Relaxed point defects in Ga4Sb3As (P-43m)

Each is one defect in a periodic cell, named by the atoms that it adds and removes. Nearby atoms may have rearranged, and its site needn't be the most stable one. Unless it was free, the lattice is the bulk crystal's, which may come from another functional.

One interstitial Se atom (As6Ga24Sb18Se, charge -2), loosely relaxed in r2SCAN+rVV10:
49
Lattice="-5.9928 -5.9928 5.9928 -5.9928 5.9928 5.9928 -5.9928 0 -11.9857" pbc="T T T"
Ga -7.478 -1.454 -10.427
Ga -7.439 1.424 -7.439
Ga -10.589 4.499 -7.322
Sb -9.28 -2.759 -6.283
As -5.948 -0.005 -6.036
Sb -8.987 2.93 -5.951
Ga -10.483 -4.514 -4.761
Ga -7.4 -1.541 -4.673
Ga -13.497 -1.418 -4.479
Ga -10.573 1.435 -4.485
Ga -4.553 1.416 -4.531
Sb -12.018 -3.159 -3.161
Sb -8.948 -0.094 -3.055
Sb -6.027 2.931 -2.965
Sb -3.067 -0.013 -2.884
Sb -11.962 3.017 -2.933
Sb -15.009 -0.01 -2.84
Sb -5.794 -2.777 -2.73
Ga -10.298 -1.907 -1.72
Ga -13.067 1.129 -1.456
Ga -10.431 4.657 -1.539
Ga -7.531 1.431 -1.417
Ga -4.621 -1.23 -1.101
As -11.608 -0.557 -0.248
Sb -8.861 -3.193 -0.011
As -0.053 -0.048 0.043
Sb -9.009 3.059 0.007
As -6.117 0.17 0.201
Se -12.823 2.043 0.747
Ga -13.299 -1.502 1.333
Ga -10.58 1.354 1.275
Ga -7.584 -1.427 1.46
Ga -7.49 4.552 1.538
Ga -4.576 1.546 1.561
Sb -14.825 0.084 2.845
Sb -6.112 -2.939 3.013
Sb -9.147 0.008 3.033
Sb -3.099 0.012 3.061
Sb -6.064 3.017 3.098
Ga -13.195 1.422 4.529
Ga -7.45 -4.567 4.584
Ga -10.6 -1.512 4.614
Ga -4.916 -1.201 4.566
Ga -7.651 1.543 4.577
Sb -8.996 -3.002 6.032
As -11.955 -0.057 6.113
As -6.231 0.181 6.074
Sb -9.076 3.068 6.133
Ga -10.563 1.457 7.57

One interstitial Se atom (As6Ga24Sb18Se), relaxed in r2SCAN+rVV10:
49
Lattice="-5.9928 -5.9928 5.9928 -5.9928 5.9928 5.9928 -5.9928 0 -11.9857" pbc="T T T"
Ga -10.52 -1.408 -7.427
Ga -7.415 1.402 -7.427
Sb -8.857 -2.854 -6.01
As -11.979 -0.006 -5.975
As -5.924 0.034 -6.008
Sb -8.986 2.97 -6.013
Ga -4.542 1.482 -4.563
Ga -13.429 -1.424 -4.53
Ga -7.351 -1.346 -4.549
Ga -10.533 1.444 -4.54
Ga -10.095 -4.074 -4.109
Sb -8.985 0.002 -2.988
Sb -3.02 0.005 -3.042
Sb -11.986 3.023 -3.022
Sb -6.009 2.994 -3.005
Sb -12.012 -2.899 -2.876
Sb -14.963 -0.011 -2.921
Ga -4.524 -1.477 -1.476
Ga -10.51 4.588 -1.475
Ga -10.531 -1.38 -1.364
Ga -7.429 1.437 -1.447
Ga -13.373 1.457 -1.403
As -5.99 -0.062 -0.066
Sb -8.956 -2.973 0.03
Sb -9.021 2.965 -0.022
As -11.972 0.031 0.07
Se -16.67 -0.17 0.95
Ga -4.547 1.336 1.339
Ga -7.486 4.483 1.445
Ga -13.472 -1.403 1.461
Ga -7.412 -1.431 1.456
Ga -10.523 1.444 1.488
Sb -6.041 2.806 2.848
Sb -5.948 -2.977 2.996
Sb -8.989 -0.034 3.017
Sb -2.977 -0.007 2.953
Sb -11.97 3.007 2.993
Sb -14.748 0.095 3.246
Ga -4.568 4.329 4.334
Ga -7.511 -4.46 4.447
Ga -10.546 -1.476 4.559
Ga -7.44 1.398 4.562
Ga -13.22 1.504 4.753
As -6.503 5.513 5.456
Sb -8.991 -3.001 6.018
Sb -9.126 2.831 5.968
As -11.939 -0.094 6.106
Ga -7.625 4.372 7.385
Ga -10.563 1.338 7.52

One interstitial Se atom (As6Ga24Sb18Se, charge +2), loosely relaxed in r2SCAN+rVV10:
49
Lattice="-5.9928 -5.9928 5.9928 -5.9928 5.9928 5.9928 -5.9928 0 -11.9857" pbc="T T T"
Sb -8.984 -0.002 -8.985
Ga -7.405 1.503 -7.525
Ga -10.524 -1.39 -7.399
Sb -9.158 -3.408 -6.269
As -5.836 0.134 -6.132
As -12.006 -0.018 -5.969
Sb -8.97 2.984 -6.037
Ga -10.684 -4.796 -4.6
Ga -10.632 1.547 -4.627
Ga -7.421 -0.599 -4.498
Se -8.075 -2.849 -3.969
Sb -11.908 -3.022 -3.095
Sb -2.998 0.027 -3.013
Sb -12.073 3.013 -3.028
Sb -9.128 0.357 -2.832
Ga -13.282 1.243 -1.555
Ga -10.427 -1.525 -1.527
Ga -4.588 -1.362 -1.48
Ga -10.516 4.457 -1.49
Ga -7.352 1.566 -1.324
Sb -8.848 -3.006 -0.048
As -11.933 -0.153 -0.044
As -6.001 -0.011 0.026
Sb -8.995 3.017 0.071
Ga -10.429 1.243 1.323
Ga -10.446 -4.461 1.407
Ga -13.427 -1.503 1.442
Ga -1.594 -1.512 1.404
Ga -4.545 1.421 1.446
Ga -7.357 -1.499 1.477
Ga -7.451 4.489 1.559
Sb -5.924 -3.055 3.049
Sb -11.943 -3.002 2.987
Sb -14.964 -0.058 2.987
Sb -8.943 -0.103 3.014
Sb -5.993 2.919 3.017
Sb -11.747 2.626 3.136
Ga -7.436 1.396 4.544
Ga -4.554 4.495 4.515
Ga -7.425 -4.596 4.564
Ga -10.509 -1.504 4.581
Ga -13.364 1.219 4.685
Sb -9.094 2.928 5.909
As -6.103 5.815 5.947
Sb -8.968 -3.065 5.993
As -11.955 -0.168 6.108
Ga -7.426 -1.509 7.399
Ga -10.542 1.376 7.438
Sb -8.98 -0.091 8.94

One interstitial Se atom (As6Ga24Sb18Se, charge -1, atomic moments summing to 0.6 μB), loosely relaxed in r2SCAN+rVV10:
49
Lattice="-5.9928 -5.9928 5.9928 -5.9928 5.9928 5.9928 -5.9928 0 -11.9857" pbc="T T T"
Ga -7.481 -1.485 -10.434
Ga -7.436 1.434 -7.458
Ga -10.599 4.51 -7.321
Sb -9.331 -2.9 -6.4
As -5.935 0.016 -6.058
Sb -8.987 2.934 -5.969
Ga -10.521 -4.529 -4.721
Ga -7.37 -1.517 -4.728
Ga -10.547 1.438 -4.494
Ga -4.548 1.416 -4.521
Sb -12 -3.106 -3.115
Sb -8.956 -0.142 -3.076
Sb -6.018 2.932 -2.958
Sb -15.021 -0.045 -2.875
Sb -3.036 -0.028 -2.922
Sb -11.947 3.007 -2.936
Sb -5.824 -2.783 -2.711
Ga -10.348 -1.808 -1.625
Ga -13.118 1.146 -1.491
Ga -7.498 1.382 -1.451
Ga -10.43 4.639 -1.527
Ga -4.567 -1.235 -1.124
As -11.668 -0.45 -0.117
Sb -8.882 -3.17 -0.001
Sb -8.999 3.014 -0.025
As -0.07 -0.057 0.058
As -6.089 0.14 0.181
Se -12.882 2.107 0.724
Ga -13.337 -1.53 1.369
Ga -10.579 1.499 1.438
Ga -7.544 -1.442 1.463
Ga -4.568 1.541 1.547
Ga -7.476 4.521 1.493
Sb -14.852 0.07 2.853
Sb -9.107 -0.006 3.026
Sb -3.078 0.012 3.047
Sb -6.075 -2.937 3.05
Sb -6.053 3.016 3.089
Ga -13.247 1.404 4.537
Ga -7.444 -4.582 4.577
Ga -10.592 -1.49 4.605
Ga -4.887 -1.143 4.6
Ga -7.62 1.525 4.566
Sb -9 -3.011 6.008
As -11.957 -0.046 6.1
As -6.229 0.189 6.105
Sb -9.063 3.036 6.114
Ga -7.506 -1.447 7.488
Ga -10.566 1.458 7.565

One interstitial Se atom (As6Ga24Sb18Se, charge +1, atomic moments summing to 0.6 μB), loosely relaxed in r2SCAN+rVV10:
49
Lattice="-5.9928 -5.9928 5.9928 -5.9928 5.9928 5.9928 -5.9928 0 -11.9857" pbc="T T T"
Ga -7.36 1.362 -7.459
Ga -10.532 -1.413 -7.413
Sb -8.802 -2.831 -6.048
As -11.981 -0.002 -5.972
As -5.894 0.03 -6
Sb -8.926 2.906 -6.025
Ga -10.525 1.437 -4.551
Ga -4.539 1.498 -4.556
Ga -13.421 -1.434 -4.545
Ga -7.329 -1.337 -4.54
Ga -10.068 -4.072 -4.2
Sb -5.976 -2.984 -2.993
Sb -14.956 0.001 -2.962
Sb -8.98 0.002 -2.995
Sb -3.043 0.012 -3.023
Sb -11.961 3.014 -3.025
Sb -6 2.993 -2.985
Sb -11.991 -2.935 -2.93
Ga -4.546 -1.453 -1.441
Ga -10.524 -1.399 -1.392
Ga -13.361 1.442 -1.431
Ga -7.434 1.435 -1.439
Ga -10.506 4.561 -1.449
Sb -8.96 -2.959 0.033
As -11.969 0.012 0.045
As -6.001 -0.027 -0.023
Sb -9.009 2.959 -0.002
Se -16.543 -0.227 0.778
Ga -13.431 -1.444 1.442
Ga -4.562 1.389 1.402
Ga -7.409 -1.427 1.473
Ga -10.535 1.435 1.479
Ga -7.504 4.511 1.461
Sb -6.071 2.873 2.927
Sb -5.958 -2.984 3.016
Sb -8.995 -0.028 3.017
Sb -2.994 0 2.976
Sb -14.793 0.048 3.188
Ga -4.49 4.372 4.397
Ga -7.546 -4.44 4.46
Ga -10.557 -1.455 4.566
Ga -7.463 1.396 4.585
Ga -13.275 1.521 4.716
As -6.575 5.539 5.538
Sb -9.016 -2.982 6.035
Sb -9.151 2.831 5.983
As -11.992 -0.082 6.078
Ga -7.669 4.333 7.447
Ga -10.61 1.334 7.508
